Relaxed structures from a DFT study of the B20 CoSi(001) / about 10 Å of melt-quenched TaN / B20 CoSi(001) junction

They can include metastable forms and reference structures, such as a clean host or a free molecule. Learned potentials proposed many of the starting structures, and made any amorphous part.

The stack (Co80N32Si80Ta32), relaxed in r2SCAN under constraints:
224
Lattice="8.7648 0 0 0 8.7648 0 0 0 45" pbc="T T F"
Si 0.047 0.868 6.547
Si 4.429 0.868 6.547
Co 0.915 3.106 6.5
Co 5.297 3.106 6.5
Si 0.047 5.25 6.547
Si 4.429 5.25 6.547
Co 0.915 7.488 6.5
Co 5.297 7.488 6.5
Co 2.191 0.915 7.415
Co 6.574 0.915 7.415
Si 3.059 3.059 7.368
Si 7.441 3.059 7.368
Co 2.191 5.297 7.415
Co 6.574 5.297 7.415
Si 3.059 7.441 7.368
Si 7.441 7.441 7.368
Co 0 0 8.691
Co 4.382 0 8.691
Si 0.868 2.238 8.738
Si 5.25 2.238 8.738
Co 0 4.382 8.691
Co 4.382 4.382 8.691
Si 0.868 6.621 8.738
Si 5.25 6.621 8.738
Si 2.238 0.047 9.559
Si 6.621 0.047 9.559
Co 3.106 2.191 9.606
Co 7.488 2.191 9.606
Si 2.238 4.429 9.559
Si 6.621 4.429 9.559
Co 3.106 6.574 9.606
Co 7.488 6.574 9.606
Si 0.053 0.868 10.936
Si 4.426 0.863 10.929
Co 0.917 3.101 10.897
Co 5.292 3.1 10.891
Si 0.051 5.241 10.935
Si 4.424 5.247 10.927
Co 0.913 7.483 10.89
Co 5.29 7.485 10.892
Si 7.448 3.056 11.745
Si 3.051 7.444 11.749
Si 7.445 7.443 11.744
Co 2.193 0.921 11.796
Co 6.573 0.906 11.784
Si 3.052 3.053 11.761
Co 2.19 5.283 11.804
Co 6.572 5.297 11.782
Co 0.001 0.006 13.073
Co 4.366 0.012 13.08
Si 5.238 2.227 13.108
Co 0.015 4.371 13.091
Co 4.368 4.377 13.068
Si 0.867 6.62 13.116
Si 5.243 6.624 13.117
Si 0.898 2.238 13.177
Si 6.62 0.038 13.925
Co 7.507 2.16 13.949
Si 6.618 4.434 13.898
Si 2.238 0.091 13.962
Si 2.241 4.413 13.998
Co 3.082 6.572 13.962
Co 7.48 6.563 13.979
Co 3.098 2.202 14.051
Co 5.328 3.12 15.219
Co 0.95 7.533 15.232
Si 4.437 0.921 15.319
Si 4.411 5.209 15.253
Si 0.09 5.292 15.318
Co 5.314 7.494 15.25
Si 0.121 0.877 15.437
Co 0.991 3.102 15.382
Si 7.55 3.134 15.94
Si 3.113 7.514 16.042
Co 6.619 0.955 16.092
Co 6.585 5.324 16.132
Si 7.545 7.498 16.093
Co 2.225 5.357 16.228
Co 2.25 0.925 16.458
Si 3.293 3.066 16.526
Ta 4.622 0.043 17.787
Ta 4.335 5.8 17.818
Ta 5.88 3.066 17.914
N 6.425 0.969 18.016
Ta 8.417 1.628 17.998
Ta 8.455 4.675 17.958
N 6.3 5.156 18.03
N 1.732 5.498 18.066
Ta 1.607 7.503 18.248
Ta 7.024 7.005 18.712
N 8.663 8.419 18.707
N 0.769 3.148 19.045
Ta 2.588 1.832 19.114
N 4.131 0.605 19.676
N 3.95 5.416 19.768
N 8.179 5.466 19.948
N 5.875 2.956 19.99
Ta 1.843 4.873 19.973
N 2.014 7.171 20.26
N 3.12 3.31 20.361
Ta 4.366 7.331 20.351
Ta 7.905 3.193 20.494
Ta 8.605 0.195 20.648
N 6.514 8.025 20.552
N 1.678 1.114 20.922
Ta 5.634 1.156 20.999
Ta 4.824 4.281 21.205
N 0.827 3.922 21.656
Ta 7.19 6.315 21.666
N 7.619 1.613 21.854
Ta 2.337 2.649 22.137
Ta 2.174 8.072 22.138
N 4.281 8.363 22.12
N 4.66 2.382 22.335
N 6.727 4.367 22.282
N 0.031 7.806 22.345
N 3.666 4.602 22.855
Ta 4.43 6.608 23.32
Ta 7.384 0.385 23.448
N 2.329 0.957 23.449
Ta 8.511 4.035 23.441
N 6.538 7.205 23.526
Ta 4.384 0.887 23.678
N 2.384 6.782 23.886
Ta 0.381 6.646 23.991
Ta 5.41 3.653 24.067
Ta 2.46 4.552 24.531
N 6.022 1.542 24.742
N 8.696 0.824 24.931
N 3.73 2.662 25.126
N 4.583 7.963 25.085
Ta 1.752 1.784 25.196
N 7.032 4.399 25.187
N 4.428 5.296 25.216
N 0.63 3.428 25.294
Ta 6.092 6.541 25.675
N 8.098 6.842 25.729
Ta 7.501 2.324 25.904
Ta 2.965 6.839 26.101
N 2.428 0.216 26.407
Ta 4.551 0.841 26.442
Ta 8.681 4.967 26.426
Ta 0.286 8.331 26.601
Ta 4.143 3.882 26.745
Si 6.675 0.53 28.047
Co 1.36 2.742 28.132
Si 2.211 4.969 28.11
Si 6.55 4.977 28.133
Co 5.622 7.126 28.075
Si 2.26 0.537 28.217
Co 5.745 2.7 28.189
Co 1.325 7.033 28.339
Si 7.963 2.806 28.772
Co 0.094 0.49 29.035
Si 3.548 2.702 28.994
Si 7.879 7.143 28.953
Si 3.538 7.153 28.953
Co 4.444 0.517 29.074
Co 0.043 4.914 29.078
Co 4.46 4.871 29.131
Co 6.674 1.449 30.267
Co 6.607 5.862 30.338
Co 2.232 1.449 30.36
Si 1.384 3.59 30.356
Si 5.799 3.582 30.384
Co 2.264 5.801 30.372
Si 1.37 7.966 30.44
Si 5.763 7.99 30.381
Si 0.005 1.428 31.185
Si 4.408 1.413 31.201
Si 0.006 5.801 31.202
Si 4.386 5.797 31.226
Co 3.518 3.633 31.261
Co 7.902 3.655 31.252
Co 3.517 8.039 31.271
Co 7.893 8.04 31.257
Co 1.337 2.731 32.539
Co 5.728 2.725 32.529
Co 5.719 7.117 32.54
Si 2.201 0.59 32.59
Si 6.59 0.592 32.574
Si 2.202 4.957 32.591
Si 6.588 4.969 32.581
Co 1.334 7.108 32.554
Co 0.058 0.546 33.443
Co 4.449 0.545 33.442
Si 3.581 2.778 33.402
Si 7.961 2.782 33.395
Co 0.056 4.927 33.445
Co 4.447 4.922 33.448
Si 3.578 7.164 33.407
Si 7.955 7.166 33.402
Co 2.254 1.453 34.729
Co 6.636 1.453 34.729
Co 2.254 5.836 34.729
Co 6.636 5.836 34.729
Si 1.387 3.597 34.776
Si 5.769 3.597 34.776
Si 1.387 7.98 34.776
Si 5.769 7.98 34.776
Si 0.016 1.406 35.596
Si 4.398 1.406 35.596
Co 3.531 3.645 35.643
Co 7.913 3.645 35.643
Si 0.016 5.789 35.596
Si 4.398 5.789 35.596
Co 3.531 8.027 35.643
Co 7.913 8.027 35.643
Co 1.339 2.73 36.92
Co 5.722 2.73 36.92
Co 1.339 7.112 36.92
Co 5.722 7.112 36.92
Si 2.207 0.586 36.967
Si 6.589 0.586 36.967
Si 2.207 4.968 36.967
Si 6.589 4.968 36.967
Co 0.063 0.539 37.835
Co 4.445 0.539 37.835
Si 3.578 2.777 37.788
Si 7.96 2.777 37.788
Co 0.063 4.921 37.835
Co 4.445 4.921 37.835
Si 3.578 7.159 37.788
Si 7.96 7.159 37.788

The stack (Co80N32Si80Ta32), relaxed in r2SCAN under constraints:
224
Lattice="8.7648 0 0 0 8.7648 0 0 0 45" pbc="T T F"
Si 0.047 0.868 6.547
Si 4.429 0.868 6.547
Co 0.915 3.106 6.5
Co 5.297 3.106 6.5
Si 0.047 5.25 6.547
Si 4.429 5.25 6.547
Co 0.915 7.488 6.5
Co 5.297 7.488 6.5
Co 2.191 0.915 7.415
Co 6.574 0.915 7.415
Si 3.059 3.059 7.368
Si 7.441 3.059 7.368
Co 2.191 5.297 7.415
Co 6.574 5.297 7.415
Si 3.059 7.441 7.368
Si 7.441 7.441 7.368
Co 0 0 8.691
Co 4.382 0 8.691
Si 0.868 2.238 8.738
Si 5.25 2.238 8.738
Co 0 4.382 8.691
Co 4.382 4.382 8.691
Si 0.868 6.621 8.738
Si 5.25 6.621 8.738
Si 2.238 0.047 9.559
Si 6.621 0.047 9.559
Co 3.106 2.191 9.606
Co 7.488 2.191 9.606
Si 2.238 4.429 9.559
Si 6.621 4.429 9.559
Co 3.106 6.574 9.606
Co 7.488 6.574 9.606
Si 0.048 0.859 10.927
Si 4.431 0.863 10.921
Co 0.909 3.105 10.884
Co 5.301 3.109 10.884
Si 0.049 5.251 10.947
Si 4.432 5.253 10.938
Co 0.918 7.475 10.885
Co 5.303 7.476 10.89
Si 3.048 3.072 11.732
Co 2.183 0.908 11.778
Co 6.575 0.916 11.788
Si 7.446 3.056 11.762
Co 2.184 5.316 11.811
Co 6.577 5.292 11.81
Si 3.044 7.433 11.76
Si 7.443 7.428 11.754
Co 0.001 8.738 13.037
Co 4.379 8.738 13.03
Si 0.839 2.201 13.137
Si 5.277 2.268 13.102
Co 4.376 4.39 13.071
Co 8.741 4.372 13.089
Si 0.888 6.628 13.225
Si 5.249 6.6 13.155
Si 6.67 0.044 13.929
Si 2.204 0.053 13.947
Co 3.087 2.257 13.907
Si 2.235 4.437 13.938
Co 7.504 2.166 14.031
Si 6.638 4.44 13.99
Co 7.511 6.599 14.012
Co 3.109 6.582 14.058
Si 4.442 0.905 15.089
Co 0.874 3.127 15.237
Co 5.281 3.123 15.239
Co 5.312 7.528 15.262
Si 0.001 5.237 15.451
Si 4.419 5.273 15.509
Co 0.929 7.572 15.457
Si 0.046 1.016 15.998
Co 2.324 1.042 16.028
Co 6.498 0.91 16.116
Co 2.134 5.247 16.149
Si 3.141 3.13 16.161
Co 6.618 5.328 16.156
Si 7.475 7.588 16.159
Si 7.317 3.106 16.276
Si 3.183 7.498 16.256
Ta 4.434 0.97 17.623
Ta 0.773 3.36 17.788
Ta 5.509 6.953 17.918
Ta 8.698 6.215 18.015
Ta 1.533 0.04 18.114
Ta 3.011 5.587 18.302
Ta 7.601 1.153 18.452
N 4.917 4.929 18.731
Ta 6.907 4.292 18.945
N 5.723 1.972 19.052
N 1.749 6.976 19.142
N 2.198 3.756 19.251
N 3.088 0.95 19.489
N 8.259 2.822 19.631
Ta 4.135 3.119 19.749
N 0.474 0.43 19.85
N 8.088 5.702 20.028
N 5.952 7.18 19.959
Ta 5.006 0.156 20.138
Ta 1.404 2.235 20.467
Ta 1.407 5.331 20.497
Ta 7.767 7.925 20.613
Ta 4.792 5.771 20.792
N 5.679 3.956 20.929
Ta 2.217 8.113 20.897
Ta 6.813 2.151 21.186
N 3.287 2.845 21.633
N 2.898 5.934 21.749
N 0.619 7.074 21.705
N 0.848 3.855 21.86
N 4.057 8.371 22.042
N 1.618 0.884 22.224
Ta 7.882 5.384 22.183
N 7.858 0.686 22.273
N 7.375 3.501 22.732
N 5.865 6.153 22.701
Ta 6.088 8.456 22.847
N 5.488 1.742 23.03
Ta 3.461 1.36 23.102
Ta 2.458 4.148 23.144
Ta 5.424 3.947 23.168
Ta 0.196 2.306 23.321
Ta 0.338 8.12 23.44
Ta 3.804 6.492 23.509
N 8.522 6.043 23.876
N 3.858 3.222 24.417
N 2.16 7.41 24.396
N 7.196 8.202 24.483
N 0.906 3.739 24.718
N 0.902 0.918 24.754
N 7.486 2.011 25.049
N 3.73 0.89 25.139
N 6.232 4.26 25.099
Ta 5.504 2.104 25.297
Ta 6.942 6.266 25.328
Ta 1.254 5.84 25.386
N 4.909 6.822 25.577
Ta 2.217 2.277 25.728
Ta 4.29 4.849 25.852
Ta 8.258 0.391 26.141
Ta 8.058 3.594 26.111
Ta 3.313 7.984 26.115
N 8.617 7.142 26.208
N 2.456 4.431 26.467
Si 6.001 0.492 27.685
Co 5.174 6.95 27.66
Co 5.161 2.687 27.782
Co 0.83 7.005 27.787
Si 1.697 0.485 27.874
Co 0.696 2.515 27.938
Si 1.626 4.686 27.947
Si 6.112 4.821 27.889
Si 3.027 2.597 28.633
Si 7.334 2.607 28.61
Si 3.051 6.966 28.628
Si 7.374 7.042 28.59
Co 3.931 0.347 28.681
Co 8.28 4.754 28.733
Co 8.252 0.358 28.773
Co 3.905 4.754 28.815
Co 1.699 1.305 30.032
Co 6.052 1.327 29.974
Co 1.686 5.71 29.98
Co 6.094 5.74 30
Si 0.842 7.845 30.047
Si 5.223 7.85 30.012
Si 0.796 3.435 30.093
Si 5.215 3.475 30.069
Si 3.844 1.269 30.851
Si 8.203 1.279 30.877
Co 2.95 3.51 30.934
Co 7.336 3.506 30.93
Si 3.837 5.666 30.875
Si 8.216 5.667 30.863
Co 2.981 7.889 30.909
Co 7.332 7.902 30.924
Si 1.65 0.44 32.249
Si 6.023 0.452 32.242
Co 0.776 2.587 32.22
Co 5.162 2.589 32.2
Si 1.644 4.833 32.247
Si 6.029 4.837 32.245
Co 0.786 6.974 32.196
Co 5.169 6.981 32.192
Co 3.886 0.405 33.104
Co 8.265 0.404 33.105
Si 3.021 2.641 33.066
Si 7.398 2.644 33.07
Co 3.885 4.791 33.101
Co 8.265 4.792 33.102
Si 3.022 7.027 33.059
Si 7.404 7.026 33.062
Co 1.695 1.315 34.39
Co 6.077 1.315 34.39
Si 0.827 3.459 34.437
Si 5.21 3.459 34.437
Co 1.695 5.698 34.39
Co 6.077 5.698 34.39
Si 0.827 7.842 34.437
Si 5.21 7.842 34.437
Si 3.839 1.268 35.257
Si 8.221 1.268 35.257
Co 2.972 3.506 35.304
Co 7.354 3.506 35.304
Si 3.839 5.651 35.257
Si 8.221 5.651 35.257
Co 2.972 7.889 35.304
Co 7.354 7.889 35.304
Si 1.648 0.448 36.628
Si 6.03 0.448 36.628
Co 0.78 2.592 36.581
Co 5.163 2.592 36.581
Si 1.648 4.83 36.628
Si 6.03 4.83 36.628
Co 0.78 6.974 36.581
Co 5.163 6.974 36.581
Si 3.019 2.639 37.448
Si 7.401 2.639 37.448
Si 3.019 7.021 37.448
Si 7.401 7.021 37.448
Co 3.886 0.401 37.495
Co 8.269 0.401 37.495
Co 3.886 4.783 37.495
Co 8.269 4.783 37.495

The stack (Co80N32Si80Ta32), relaxed in r2SCAN under constraints:
224
Lattice="8.7648 0 0 0 8.7648 0 0 0 45" pbc="T T F"
Si 0.047 0.868 6.547
Si 4.429 0.868 6.547
Co 0.915 3.106 6.5
Co 5.297 3.106 6.5
Si 0.047 5.25 6.547
Si 4.429 5.25 6.547
Co 0.915 7.488 6.5
Co 5.297 7.488 6.5
Co 2.191 0.915 7.415
Co 6.574 0.915 7.415
Si 3.059 3.059 7.368
Si 7.441 3.059 7.368
Co 2.191 5.297 7.415
Co 6.574 5.297 7.415
Si 3.059 7.441 7.368
Si 7.441 7.441 7.368
Co 0 0 8.691
Co 4.382 0 8.691
Si 0.868 2.238 8.738
Si 5.25 2.238 8.738
Co 0 4.382 8.691
Co 4.382 4.382 8.691
Si 0.868 6.621 8.738
Si 5.25 6.621 8.738
Si 2.238 0.047 9.559
Si 6.621 0.047 9.559
Co 3.106 2.191 9.606
Co 7.488 2.191 9.606
Si 2.238 4.429 9.559
Si 6.621 4.429 9.559
Co 3.106 6.574 9.606
Co 7.488 6.574 9.606
Si 0.048 0.863 10.936
Si 4.429 0.863 10.935
Co 0.914 3.101 10.892
Co 5.298 3.096 10.891
Si 0.048 5.248 10.93
Si 4.433 5.246 10.924
Co 0.908 7.485 10.892
Co 5.296 7.484 10.89
Si 7.44 3.058 11.748
Si 3.051 7.448 11.743
Co 2.191 0.917 11.803
Co 6.575 0.907 11.792
Si 3.059 3.05 11.753
Co 2.188 5.296 11.787
Co 6.577 5.304 11.792
Si 7.443 7.441 11.757
Co 4.356 0 13.079
Si 0.871 2.238 13.127
Si 5.248 2.217 13.138
Co 4.386 4.372 13.05
Co 8.746 4.389 13.071
Si 0.857 6.608 13.14
Si 5.255 6.626 13.118
Co 8.762 8.759 13.088
Si 6.62 0.048 13.934
Si 2.243 4.423 13.911
Si 6.625 4.449 13.94
Si 2.232 0.069 13.98
Co 3.107 2.186 14.043
Co 7.496 2.203 13.974
Co 3.096 6.582 13.954
Co 7.489 6.557 14.045
Co 5.372 3.128 15.243
Co 0.911 3.167 15.23
Co 5.304 7.53 15.23
Si 0.039 0.878 15.338
Si 4.433 5.245 15.264
Co 0.917 7.496 15.3
Si 4.411 0.931 15.439
Si 8.754 5.247 15.472
Co 6.576 0.931 16.099
Co 2.231 5.255 16.083
Si 3.093 7.464 16.058
Si 7.523 3.114 16.171
Si 3.284 3.179 16.242
Si 7.492 7.478 16.21
Co 2.185 1.023 16.266
Co 6.481 5.334 16.253
N 1.255 1.556 17.897
Ta 1.16 3.561 17.857
Ta 1.044 6.71 17.854
Ta 4.788 8.479 17.869
N 7.794 2.929 17.985
N 5.851 4.894 18.042
Ta 5.594 2.788 18.101
Ta 3.965 5.729 18.088
Ta 7.954 0.781 18.203
Ta 7.076 6.339 18.694
N 0.216 5.188 18.898
N 3.033 7.454 18.916
N 6.461 8.192 19
Ta 2.218 0.505 19.17
N 4.252 1.284 19.176
N 0.387 8.073 19.18
Ta 7.849 3.752 19.983
N 5.834 3.109 20.074
N 3.756 5.33 20.051
Ta 6.118 0.97 20.343
N 8.161 1.456 20.278
Ta 2.101 4.413 20.743
N 6.963 5.569 20.757
Ta 3.38 7.02 21.099
Ta 0.192 8.096 21.205
N 4.815 8.342 21.17
N 2.059 0.35 21.313
Ta 3.63 1.76 21.267
N 1.394 6.303 21.618
Ta 0.655 2.197 21.71
Ta 5.638 4.151 21.881
Ta 6.238 7.175 21.953
N 3.634 3.595 22.077
N 7.627 3.455 22.177
N 5.488 1.811 22.312
Ta 8.483 5.373 22.446
N 4.582 6.002 22.631
N 1.269 3.999 22.849
N 8.63 0.527 22.851
Ta 2.109 0.328 23.45
Ta 2.662 5.409 23.378
Ta 7.107 1.836 23.464
N 6.355 7.878 23.818
Ta 4.159 2.374 23.93
N 5.626 3.882 24.007
N 1.787 7.09 24.396
Ta 8.48 7.832 24.401
N 8.071 5.687 24.485
Ta 5.938 5.848 24.455
Ta 1.211 2.85 24.589
N 3.692 0.59 24.944
N 8.005 2.894 25.083
N 2.909 3.895 25.055
N 1.061 0.69 25.206
Ta 5.592 8.728 25.523
Ta 6.069 2.922 25.938
N 4.494 6.971 25.91
Ta 2.579 7.923 26.111
Ta 8.22 4.692 26.267
N 7.577 7.993 26.276
Ta 3.948 5.04 26.429
N 6.158 5.054 26.357
Ta 8.278 1.201 26.464
Ta 3.227 2.071 26.512
Co 0.82 3.184 27.933
Si 1.609 5.519 27.867
Co 4.904 7.553 27.863
Si 5.793 1.077 27.981
Si 7.213 7.658 28.029
Co 0.734 7.63 28.059
Si 1.583 0.956 28.191
Co 4.931 3.183 28.223
Si 5.994 5.322 28.164
Si 7.297 3.126 28.553
Co 8.178 5.332 28.84
Si 2.841 3.324 28.911
Si 2.878 7.602 28.903
Co 8.066 0.902 28.976
Co 3.754 0.981 29.03
Co 3.79 5.403 29.002
Co 1.547 1.927 30.249
Co 5.979 1.944 30.202
Si 0.687 4.065 30.227
Co 1.536 6.284 30.21
Co 5.973 6.339 30.2
Si 5.153 8.436 30.195
Si 5.088 4.092 30.331
Si 0.653 8.417 30.279
Si 8.081 6.292 31.019
Si 3.712 1.896 31.096
Si 8.081 1.892 31.075
Co 7.227 4.132 31.144
Si 3.702 6.293 31.096
Co 2.814 8.508 31.139
Co 2.828 4.145 31.16
Co 7.195 8.523 31.196
Co 0.647 3.214 32.414
Co 5.035 3.213 32.428
Si 5.915 5.466 32.45
Co 0.649 7.585 32.429
Co 5.034 7.597 32.408
Si 1.509 1.065 32.467
Si 5.893 1.073 32.468
Si 1.501 5.452 32.453
Co 3.753 1.025 33.325
Co 8.144 1.029 33.335
Si 2.885 3.265 33.286
Si 7.276 3.267 33.277
Co 3.764 5.413 33.323
Co 8.14 5.412 33.322
Si 2.891 7.646 33.281
Si 7.276 7.642 33.288
Co 1.566 1.936 34.609
Co 5.948 1.936 34.609
Co 1.566 6.318 34.609
Co 5.948 6.318 34.609
Si 0.698 4.08 34.656
Si 5.081 4.08 34.656
Si 0.698 8.462 34.656
Si 5.081 8.462 34.656
Si 3.71 1.889 35.476
Si 8.092 1.889 35.476
Co 2.842 4.127 35.523
Co 7.225 4.127 35.523
Si 3.71 6.271 35.476
Si 8.092 6.271 35.476
Co 2.842 8.509 35.523
Co 7.225 8.509 35.523
Si 1.519 1.068 36.847
Si 5.901 1.068 36.847
Co 0.651 3.212 36.8
Co 5.033 3.212 36.8
Si 1.519 5.451 36.847
Si 5.901 5.451 36.847
Co 0.651 7.595 36.8
Co 5.033 7.595 36.8
Co 3.757 1.021 37.714
Co 8.139 1.021 37.714
Si 2.889 3.259 37.667
Si 7.272 3.259 37.667
Co 3.757 5.403 37.714
Co 8.139 5.403 37.714
Si 2.889 7.642 37.667
Si 7.272 7.642 37.667

The stack (Co80N32Si80Ta32, net moment 3.1 μB), relaxed in r2SCAN under constraints:
224
Lattice="8.7648 0 0 0 8.7648 0 0 0 45" pbc="T T F"
Si 0.047 0.868 6.547
Si 4.429 0.868 6.547
Co 0.915 3.106 6.5
Co 5.297 3.106 6.5
Si 0.047 5.25 6.547
Si 4.429 5.25 6.547
Co 0.915 7.488 6.5
Co 5.297 7.488 6.5
Co 2.191 0.915 7.415
Co 6.574 0.915 7.415
Si 3.059 3.059 7.368
Si 7.441 3.059 7.368
Co 2.191 5.297 7.415
Co 6.574 5.297 7.415
Si 3.059 7.441 7.368
Si 7.441 7.441 7.368
Co 0 0 8.691
Co 4.382 0 8.691
Si 0.868 2.238 8.738
Si 5.25 2.238 8.738
Co 0 4.382 8.691
Co 4.382 4.382 8.691
Si 0.868 6.621 8.738
Si 5.25 6.621 8.738
Si 2.238 0.047 9.559
Si 6.621 0.047 9.559
Co 3.106 2.191 9.606
Co 7.488 2.191 9.606
Si 2.238 4.429 9.559
Si 6.621 4.429 9.559
Co 3.106 6.574 9.606
Co 7.488 6.574 9.606
Si 0.056 0.877 10.949
Si 4.428 0.869 10.943
Co 0.916 3.11 10.902
Co 5.292 3.106 10.892
Si 4.425 5.252 10.941
Co 0.913 7.49 10.893
Co 5.289 7.49 10.893
Si 0.052 5.25 10.95
Co 2.199 0.929 11.809
Co 6.571 0.912 11.794
Si 3.052 3.06 11.767
Si 7.448 3.063 11.756
Co 2.191 5.294 11.819
Co 6.574 5.301 11.789
Si 3.053 7.449 11.755
Si 7.443 7.45 11.752
Co 0.002 0.01 13.079
Co 4.362 0.004 13.104
Si 5.24 2.23 13.119
Co 0.015 4.38 13.105
Co 4.366 4.374 13.078
Si 0.868 6.627 13.128
Si 5.249 6.623 13.121
Si 0.898 2.245 13.189
Si 6.628 0.045 13.938
Si 6.619 4.44 13.91
Si 2.234 0.098 13.974
Co 7.507 2.166 13.959
Si 2.238 4.42 14.01
Co 3.098 6.584 13.984
Co 7.476 6.573 13.994
Co 3.097 2.211 14.072
Co 5.331 3.122 15.226
Co 0.949 7.543 15.24
Si 4.437 0.932 15.339
Si 4.405 5.199 15.27
Si 0.087 5.3 15.335
Co 5.314 7.5 15.263
Si 0.109 0.882 15.446
Co 0.994 3.106 15.402
Si 7.545 3.136 15.958
Co 6.617 0.958 16.106
Co 6.574 5.33 16.139
Si 3.096 7.522 16.071
Si 7.553 7.504 16.121
Co 2.226 5.363 16.236
Co 2.241 0.954 16.476
Si 3.301 3.093 16.551
Ta 4.616 0.052 17.799
Ta 4.337 5.806 17.838
Ta 5.87 3.069 17.931
N 6.421 0.98 18.033
Ta 8.42 1.626 18.013
Ta 8.449 4.675 17.975
N 6.296 5.158 18.047
N 1.728 5.494 18.081
Ta 1.601 7.497 18.28
Ta 7.03 7.005 18.735
N 8.659 8.427 18.733
Ta 2.6 1.837 19.12
N 0.763 3.147 19.063
N 4.13 0.605 19.695
N 3.947 5.419 19.784
N 5.875 2.961 20.007
Ta 1.839 4.869 19.99
N 8.172 5.464 19.965
N 2.01 7.163 20.278
N 3.12 3.311 20.376
Ta 4.374 7.334 20.371
Ta 7.905 3.195 20.512
N 6.512 8.03 20.57
Ta 8.596 0.201 20.677
N 1.673 1.114 20.931
Ta 5.633 1.161 21.016
Ta 4.82 4.284 21.222
N 0.824 3.925 21.676
Ta 7.183 6.32 21.693
N 7.615 1.621 21.88
Ta 2.334 2.648 22.148
Ta 2.174 8.07 22.148
N 4.278 8.365 22.14
N 6.719 4.372 22.309
N 4.658 2.381 22.352
N 0.029 7.811 22.372
N 3.669 4.598 22.873
Ta 4.43 6.606 23.339
Ta 7.38 0.385 23.47
N 2.327 0.959 23.464
Ta 8.508 4.037 23.462
N 6.526 7.211 23.543
Ta 4.382 0.888 23.695
N 2.383 6.78 23.89
Ta 0.386 6.656 24.021
Ta 5.418 3.649 24.086
Ta 2.458 4.547 24.545
N 6.015 1.545 24.766
N 8.691 0.828 24.953
N 4.572 7.972 25.112
Ta 1.75 1.783 25.209
N 3.725 2.678 25.152
N 7.035 4.395 25.213
N 4.44 5.308 25.212
N 0.634 3.431 25.313
Ta 6.075 6.563 25.721
N 8.078 6.843 25.75
Ta 7.501 2.326 25.927
Ta 2.942 6.849 26.103
N 2.426 0.226 26.433
Ta 8.682 4.972 26.442
Ta 4.543 0.868 26.459
Ta 0.29 8.323 26.611
Ta 4.155 3.917 26.76
Si 6.662 0.525 28.064
Si 2.209 4.972 28.12
Si 6.538 4.967 28.143
Co 5.61 7.109 28.111
Si 2.255 0.537 28.238
Co 1.349 2.746 28.156
Co 5.742 2.701 28.216
Co 1.317 7.031 28.364
Si 7.956 2.797 28.789
Si 3.54 2.698 28.993
Si 7.872 7.147 28.97
Si 3.525 7.159 28.976
Co 0.089 0.492 29.058
Co 4.438 0.517 29.095
Co 0.03 4.915 29.101
Co 4.447 4.868 29.18
Co 6.673 1.442 30.292
Co 2.232 1.456 30.385
Si 1.377 3.591 30.372
Si 5.804 3.571 30.406
Co 2.269 5.799 30.399
Co 6.612 5.859 30.359
Si 5.759 7.989 30.402
Si 1.368 7.966 30.465
Si 0.002 1.427 31.207
Si 4.41 1.408 31.222
Si 0.01 5.8 31.234
Co 3.505 3.635 31.284
Co 7.899 3.661 31.276
Si 4.385 5.799 31.264
Co 3.516 8.037 31.301
Co 7.889 8.036 31.281
Si 2.203 0.588 32.618
Si 6.591 0.591 32.6
Co 1.343 2.725 32.556
Co 5.725 2.722 32.553
Si 2.2 4.958 32.621
Si 6.588 4.966 32.613
Co 1.336 7.105 32.581
Co 5.724 7.114 32.564
Si 3.584 2.772 33.428
Si 7.962 2.778 33.417
Si 3.58 7.161 33.432
Si 7.957 7.163 33.426
Co 0.06 0.547 33.475
Co 4.45 0.541 33.475
Co 0.056 4.923 33.482
Co 4.446 4.919 33.483
Co 2.254 1.457 34.766
Co 6.637 1.457 34.766
Si 1.387 3.601 34.813
Si 5.769 3.601 34.813
Co 2.254 5.839 34.766
Co 6.637 5.839 34.766
Si 1.387 7.983 34.813
Si 5.769 7.983 34.813
Si 0.016 1.41 35.634
Si 4.398 1.41 35.634
Si 0.016 5.792 35.634
Si 4.398 5.792 35.634
Co 3.531 3.648 35.681
Co 7.913 3.648 35.681
Co 3.531 8.031 35.681
Co 7.913 8.031 35.681
Si 2.207 0.589 37.005
Si 6.59 0.589 37.005
Co 1.34 2.733 36.958
Co 5.722 2.733 36.958
Si 2.207 4.972 37.005
Si 6.59 4.972 37.005
Co 1.34 7.116 36.958
Co 5.722 7.116 36.958
Si 3.578 2.781 37.825
Si 7.96 2.781 37.825
Si 3.578 7.163 37.825
Si 7.96 7.163 37.825
Co 0.063 0.542 37.872
Co 4.445 0.542 37.872
Co 0.063 4.925 37.872
Co 4.445 4.925 37.872
